Relaxed surfaces of TlW3Te3 (P63/m)

Miller indices refer to the conventional cell with roughly a = 9.6 Å, c = 4.5 Å. A slab's termination, or an adsorbate's site, needn't be the most stable one. Unless it was free, the lattice is the bulk crystal's, which may come from another functional.

A (10-10) slab (12 Te, 4 Tl and 12 W atoms), relaxed in r2SCAN+rVV10:
28
Lattice="4.5461 0 0 0 9.6261 0 0 0 29.2381" pbc="T T F"
Te 1.137 3.547 7.38
Te 3.41 6.822 7.814
Tl 1.137 9.592 7.963
W 3.41 4.212 9.01
W 1.137 5.73 9.223
Te 3.41 1.508 10.008
W 1.137 3.279 10.215
W 3.41 6.31 10.632
Te 1.137 8.075 10.93
W 3.41 3.858 11.637
W 1.137 5.365 11.844
Te 1.137 2.758 13.041
Tl 3.41 9.623 13.28
Te 3.41 6.036 13.501
Te 1.137 8.403 15.737
Tl 1.137 4.816 15.958
Te 3.41 2.055 16.198
W 3.41 9.074 17.394
W 1.137 0.955 17.601
Te 3.41 6.364 18.308
W 1.137 8.129 18.606
W 3.41 1.534 19.023
Te 1.137 3.305 19.23
W 3.41 8.709 20.015
W 1.137 0.601 20.228
Tl 3.41 4.847 21.275
Te 1.137 7.618 21.424
Te 3.41 1.266 21.858

A (11-20) slab (18 Te, 6 Tl and 18 W atoms), relaxed in r2SCAN+rVV10:
42
Lattice="4.5461 0 0 0 16.6728 0 0 0 30.9093" pbc="T T F"
Te 1.137 8.748 7.366
Te 3.41 5.694 8.598
W 3.41 8.514 9.087
Te 3.41 11.382 9.334
W 1.137 7.099 9.667
W 1.137 9.727 10.019
Tl 3.41 3.049 10.808
Tl 1.137 13.582 10.817
W 3.41 6.9 11.182
W 3.41 9.533 11.531
Te 1.137 5.262 11.927
W 1.137 8.115 12.114
Te 1.137 0.457 12.168
Te 1.137 10.917 12.691
Te 3.41 14.062 13.431
W 3.41 0.212 13.939
Te 3.41 7.873 13.892
Te 3.41 3.077 14.24
W 1.137 15.472 14.511
W 1.137 1.416 14.876
Tl 3.41 11.021 15.448
Tl 1.137 5.652 15.461
W 3.41 15.256 16.033
W 3.41 1.201 16.398
Te 1.137 13.596 16.669
Te 1.137 8.8 17.017
W 1.137 16.461 16.971
Te 1.137 2.611 17.479
Te 3.41 5.756 18.219
Te 3.41 16.216 18.742
W 3.41 8.557 18.795
Te 3.41 11.411 18.982
W 1.137 7.14 19.378
W 1.137 9.773 19.727
Tl 3.41 3.091 20.092
Tl 1.137 13.623 20.102
W 3.41 6.945 20.891
W 3.41 9.574 21.242
Te 1.137 5.291 21.575
W 1.137 8.159 21.822
Te 1.137 10.979 22.312
Te 3.41 7.925 23.543

A (12-30) slab (24 Te, 8 Tl and 24 W atoms), relaxed in r2SCAN+rVV10:
56
Lattice="4.5461 0 0 0 25.4682 0 0 0 30.805" pbc="T T F"
Te 1.137 18.01 7.383
Te 3.41 20.961 8.835
W 3.41 18.097 9.117
Te 3.41 15.232 9.157
W 1.137 19.461 9.809
W 1.137 16.812 9.948
Tl 1.137 23.425 9.877
Te 1.137 1.639 10.54
W 3.41 19.549 11.332
W 3.41 16.896 11.473
Tl 3.41 13.043 11.822
Te 3.41 4.594 12.001
W 1.137 18.263 12.167
Te 1.137 21.122 12.213
W 3.41 1.735 12.293
Te 3.41 24.336 12.361
Te 1.137 15.421 12.507
W 1.137 3.102 12.982
Tl 1.137 7.132 13.002
W 1.137 0.465 13.13
Te 1.137 10.713 13.662
Te 3.41 18.353 13.958
W 3.41 3.197 14.508
W 3.41 0.553 14.667
Tl 3.41 21.738 14.9
Te 3.41 13.683 15.181
Te 1.137 4.787 15.339
W 1.137 1.912 15.35
Te 3.41 7.947 15.466
W 3.41 10.822 15.455
Te 1.137 24.519 15.625
Tl 1.137 16.464 15.906
W 1.137 12.181 16.138
W 1.137 9.537 16.297
Te 1.137 19.849 16.847
Te 3.41 2.021 17.143
W 3.41 12.269 17.675
Tl 3.41 5.602 17.803
W 3.41 9.632 17.823
Te 3.41 22.781 18.298
Te 1.137 13.866 18.444
W 1.137 10.999 18.512
Te 3.41 17.08 18.592
W 3.41 19.94 18.639
Te 1.137 8.14 18.804
Tl 1.137 25.159 18.983
W 1.137 21.306 19.332
W 1.137 18.654 19.473
Te 3.41 11.095 20.265
Tl 3.41 14.778 20.928
W 3.41 21.39 20.857
W 3.41 18.741 20.996
Te 1.137 22.97 21.648
W 1.137 20.105 21.688
Te 1.137 17.242 21.97
Te 3.41 20.192 23.422

A (21-30) slab (24 Te, 8 Tl and 24 W atoms), relaxed in r2SCAN+rVV10:
56
Lattice="4.5461 0 0 0 25.4682 0 0 0 30.4308" pbc="T T F"
Te 1.137 17.336 7.341
Te 3.41 14.109 7.999
W 3.41 16.794 8.991
W 1.137 15.297 9.304
Tl 3.41 11.087 9.694
Te 3.41 19.569 9.754
W 1.137 17.818 10.127
Te 1.137 8.327 10.558
W 3.41 14.827 10.758
Te 3.41 5.095 11.205
Te 1.137 13.081 11.191
W 3.41 17.352 11.579
Tl 1.137 21.459 11.61
W 1.137 15.852 11.896
W 3.41 7.761 12.239
W 1.137 6.26 12.53
Tl 3.41 1.96 12.797
Te 1.137 18.504 12.97
Te 3.41 10.517 13.076
W 1.137 8.768 13.38
Te 3.41 15.292 13.6
Te 1.137 24.721 13.594
W 3.41 5.765 13.98
Te 1.137 4.006 14.332
Te 3.41 21.479 14.261
Tl 1.137 12.828 14.734
W 3.41 8.271 14.835
W 1.137 6.779 15.133
W 3.41 24.147 15.297
W 1.137 22.655 15.595
Tl 3.41 18.097 15.697
Te 3.41 1.451 16.099
Te 1.137 9.447 16.17
W 1.137 25.161 16.451
Te 3.41 6.205 16.837
Te 1.137 15.634 16.831
W 3.41 22.158 17.051
Te 1.137 20.409 17.354
Te 3.41 12.421 17.46
Tl 1.137 3.497 17.634
W 3.41 24.666 17.901
W 1.137 23.165 18.192
W 3.41 15.073 18.535
Tl 3.41 9.467 18.821
W 1.137 13.573 18.851
Te 1.137 0.363 19.226
Te 3.41 17.845 19.24
W 1.137 16.099 19.673
Te 3.41 22.598 19.873
W 3.41 13.107 20.304
Te 1.137 11.356 20.677
Tl 1.137 19.839 20.737
W 3.41 15.629 21.127
W 1.137 14.132 21.44
Te 1.137 16.816 22.432
Te 3.41 13.589 23.09

A (32-50) slab (36 Te, 12 Tl and 36 W atoms), relaxed in r2SCAN+rVV10:
84
Lattice="4.5461 0 0 0 41.9591 0 0 0 30.689" pbc="T T F"
Te 1.137 33.829 7.347
Te 3.41 30.664 8.256
W 3.41 33.417 9.034
Te 1.137 8.561 9.297
W 1.137 31.95 9.464
Te 3.41 36.244 9.574
W 1.137 34.528 10.086
Te 3.41 5.381 10.162
Tl 3.41 27.786 10.184
W 3.41 8.121 10.978
W 3.41 31.596 10.95
Te 1.137 25.112 11.27
Tl 1.137 38.27 11.268
W 1.137 6.649 11.381
Te 1.137 29.89 11.52
Te 3.41 10.931 11.574
W 3.41 34.178 11.571
Tl 3.41 2.372 12
W 1.137 9.212 12.045
W 1.137 32.707 12.004
Te 3.41 21.936 12.159
W 3.41 6.267 12.868
Te 1.137 35.436 12.866
W 3.41 24.673 12.988
Te 1.137 41.682 13.001
Tl 1.137 13.027 13.283
Te 1.137 4.541 13.368
W 1.137 23.198 13.391
W 3.41 8.837 13.528
Te 3.41 27.483 13.61
Te 3.41 32.28 13.747
W 1.137 7.361 13.938
Te 3.41 38.495 13.912
Tl 3.41 18.928 14.003
W 1.137 25.763 14.048
W 3.41 41.234 14.741
Te 1.137 10.092 14.816
W 3.41 22.815 14.875
Te 1.137 16.271 15
Tl 1.137 29.909 15.073
W 1.137 39.769 15.152
Te 3.41 2.099 15.33
Te 1.137 21.088 15.359
W 3.41 25.378 15.537
Tl 3.41 35.238 15.616
Te 3.41 6.917 15.689
W 1.137 0.373 15.814
Te 3.41 13.095 15.873
W 1.137 23.913 15.948
W 3.41 39.384 16.641
Tl 1.137 4.26 16.686
W 3.41 15.827 16.751
Te 1.137 26.652 16.777
Te 1.137 32.867 16.942
Te 1.137 37.664 17.079
W 1.137 14.351 17.161
Te 3.41 18.647 17.321
W 3.41 41.949 17.298
Tl 3.41 10.161 17.406
Te 3.41 23.465 17.688
W 1.137 40.474 17.701
W 1.137 16.921 17.821
Te 3.41 29.711 17.823
Te 1.137 1.252 18.53
W 3.41 13.976 18.644
Tl 1.137 20.816 18.689
W 3.41 32.44 18.685
Te 1.137 12.257 19.115
W 1.137 30.969 19.118
Te 3.41 35.257 19.169
W 3.41 16.539 19.308
Tl 3.41 26.877 19.421
Te 3.41 40.035 19.419
W 1.137 15.067 19.711
W 1.137 33.551 19.739
Te 1.137 17.807 20.527
Tl 1.137 37.361 20.505
W 3.41 30.619 20.603
Te 1.137 28.903 21.115
W 3.41 33.197 21.225
Te 3.41 14.626 21.392
W 1.137 31.73 21.655
Te 1.137 34.483 22.433
Te 3.41 31.318 23.342
